Relaxed structures: Y2C3N6

In Y2C3N6, a fraction x of the Y atoms was replaced by Sc. Every composition used one cell of 11 atoms with 2 of these sites, and the atoms and the lattice relaxed.

Y2C3N6 (C2/m), relaxed in r2SCAN (VASP):
{"group": "C2/m", "cell": {"a": 14.292, "b": 3.775, "c": 5.225, "beta": 95.91}, "sites": [["C", "2a", 0, 0, 0], ["C", "4i", 0.1716, 0.5, 0.0943], ["N", "4i", 0.012, 0, 0.2356], ["N", "4i", 0.1565, 0.5, 0.8621], ["N", "4i", 0.1901, 0.5, 0.332], ["Y", "4i", 0.1342, 0, 0.5704]]}

Y2C3N6 (C2/m), relaxed in OFR2 (VASP):
{"group": "C2/m", "cell": {"a": 14.155, "b": 3.748, "c": 5.22, "beta": 95.5}, "sites": [["C", "2a", 0, 0, 0], ["C", "4i", 0.1715, 0.5, 0.0956], ["N", "4i", 0.0127, 0, 0.2379], ["N", "4i", 0.1562, 0.5, 0.8612], ["N", "4i", 0.1906, 0.5, 0.3356], ["Y", "4i", 0.1342, 0, 0.5708]]}

Y2C3N6 (C2/m), relaxed in BLYP (SIESTA):
{"group": "C2/m", "cell": {"a": 14.615, "b": 3.869, "c": 5.298, "beta": 97.14}, "sites": [["C", "2a", 0, 0, 0], ["C", "4i", 0.1709, 0.5, 0.0896], ["N", "4i", 0.0097, 0, 0.2392], ["N", "4i", 0.1565, 0.5, 0.8534], ["N", "4i", 0.1895, 0.5, 0.3311], ["Y", "4i", 0.1343, 0, 0.5684]]}

YScC3N6 (Cm), relaxed in PBEsol (VASP):
{"group": "Cm", "cell": {"a": 13.75, "b": 3.63, "c": 5.137, "beta": 95.14}, "sites": [["C", "2a", 0.006, 0, 0.0014], ["C", "2a", 0.1689, 0.5, 0.0953], ["C", "2a", 0.3253, 0, 0.9035], ["N", "2a", 0.019, 0, 0.2407], ["N", "2a", 0.1555, 0.5, 0.8583], ["N", "2a", 0.1859, 0.5, 0.3392], ["N", "2a", 0.3024, 0, 0.6636], ["N", "2a", 0.3452, 0, 0.1379], ["N", "2a", 0.4923, 0.5, 0.7608], ["Sc", "2a", 0.1334, 0, 0.5674], ["Y", "2a", 0.366, 0.5, 0.432]]}

YScC3N6 (Cm), relaxed in OFR2 (VASP):
{"group": "Cm", "cell": {"a": 13.792, "b": 3.639, "c": 5.143, "beta": 95.17}, "sites": [["C", "2a", 0.0059, 0, 0.0015], ["C", "2a", 0.1688, 0.5, 0.0953], ["C", "2a", 0.3254, 0, 0.9032], ["N", "2a", 0.0186, 0, 0.242], ["N", "2a", 0.1557, 0.5, 0.8572], ["N", "2a", 0.186, 0.5, 0.3407], ["N", "2a", 0.3023, 0, 0.6621], ["N", "2a", 0.3452, 0, 0.1387], ["N", "2a", 0.4926, 0.5, 0.7596], ["Sc", "2a", 0.1335, 0, 0.5677], ["Y", "2a", 0.3659, 0.5, 0.432]]}

Sc2C3N6 (C2/m), relaxed in PBEsol (VASP):
{"group": "C2/m", "cell": {"a": 13.453, "b": 3.482, "c": 5.065, "beta": 95.29}, "sites": [["C", "2a", 0, 0, 0], ["C", "4i", 0.1714, 0.5, 0.0943], ["N", "4i", 0.0142, 0, 0.2433], ["N", "4i", 0.1546, 0.5, 0.8552], ["N", "4i", 0.192, 0.5, 0.3397], ["Sc", "4i", 0.1332, 0, 0.5659]]}

Sc2C3N6 (C2/m), relaxed in OFR2 (VASP):
{"group": "C2/m", "cell": {"a": 13.5, "b": 3.49, "c": 5.071, "beta": 95.34}, "sites": [["C", "2a", 0, 0, 0], ["C", "4i", 0.1713, 0.5, 0.0941], ["N", "4i", 0.0137, 0, 0.2445], ["N", "4i", 0.1549, 0.5, 0.8539], ["N", "4i", 0.192, 0.5, 0.3408], ["Sc", "4i", 0.1333, 0, 0.5657]]}

Sc2C3N6 (C2/m), relaxed in BLYP (SIESTA):
{"group": "C2/m", "cell": {"a": 13.935, "b": 3.587, "c": 5.141, "beta": 96.96}, "sites": [["C", "2a", 0, 0, 0], ["C", "4i", 0.1706, 0.5, 0.0876], ["N", "4i", 0.0125, 0, 0.2462], ["N", "4i", 0.154, 0.5, 0.8453], ["N", "4i", 0.1914, 0.5, 0.3359], ["Sc", "4i", 0.1333, 0, 0.5626]]}
